Relaxed crystal structures

Ge2WN4 (P63/mmc), relaxed in r2SCAN:
{"group": "P6_3/mmc", "cell": {"a": 3.004, "c": 20.637}, "sites": [["W", "2b", 0, 0, 0.25], ["N", "4f", "1/3", "2/3", 0.3089], ["Ge", "4f", "1/3", "2/3", 0.3991], ["N", "4f", "2/3", "1/3", 0.4278]]}

WTeSe (P63mc), relaxed in r2SCAN:
{"group": "P6_3mc", "cell": {"a": 3.434, "c": 14.16}, "sites": [["W", "2b", "1/3", "2/3", 0.25], ["Se", "2b", "2/3", "1/3", 0.1366], ["Te", "2b", "2/3", "1/3", 0.381]]}

WMoS4 (P-6m2), relaxed in r2SCAN:
{"group": "P-6m2", "cell": {"a": 3.183, "c": 13.02}, "sites": [["W", "1c", "1/3", "2/3", 0], ["Mo", "1f", "2/3", "1/3", 0.5], ["S", "2i", "2/3", "1/3", 0.1196], ["S", "2h", "1/3", "2/3", 0.3808]]}

W4B7N7S8 (P-6), relaxed in r2SCAN:
{"group": "P-6", "cell": {"a": 6.532, "c": 10.285}, "sites": [["W", "1a", 0, 0, 0], ["W", "3j", 0.5002, 0, 0], ["S", "2i", "2/3", "1/3", 0.1489], ["S", "6l", 0.1664, 0.3334, 0.1488], ["B", "1b", 0, 0, 0.5], ["B", "3k", 0.1429, 0.4285, 0.5], ["B", "3k", 0.8571, 0.5715, 0.5], ["N", "1d", "1/3", "2/3", 0.5], ["N", "3k", 0.4761, 0.0952, 0.5], ["N", "3k", 0.1905, 0.238, 0.5]]}

W3Se5S (Cmc21), relaxed in r2SCAN:
{"group": "Cmc2_1", "cell": {"a": 9.87, "b": 5.699, "c": 13.652}, "sites": [["W", "4a", 0, 0.337, 0.25], ["W", "8b", 0.3355, 0.3304, 0.2502], ["S", "4a", 0, 0.6661, 0.1396], ["Se", "8b", 0.3333, 0.6659, 0.1278], ["Se", "4a", 0, 0.6657, 0.3748], ["Se", "8b", 0.3335, 0.6661, 0.3716]]}

WSeS (R3m), relaxed in r2SCAN:
{"group": "R3m", "cell": {"a": 3.247, "c": 20.041}, "sites": [["W", "3a", 0, 0, 0], ["S", "3a", 0, 0, 0.2573], ["Se", "3a", 0, 0, 0.418]]}

WSeS (Pnnm), relaxed in r2SCAN:
{"group": "Pnnm", "cell": {"a": 5.609, "b": 13.472, "c": 3.247}, "sites": [["W", "4g", 0.3485, 0.2499, 0], ["S", "4g", 0.6816, 0.1379, 0], ["Se", "4g", 0.6823, 0.3771, 0]]}
